Relaxed crystal structures

Sc2Te3 (R-3c), relaxed in r2SCAN:
{"group": "R-3c", "cell": {"a": 7.272, "c": 20}, "sites": [["Sc", "12c", 0, 0, 0.1601], ["Te", "18e", 0.3199, 0, 0.25]]}
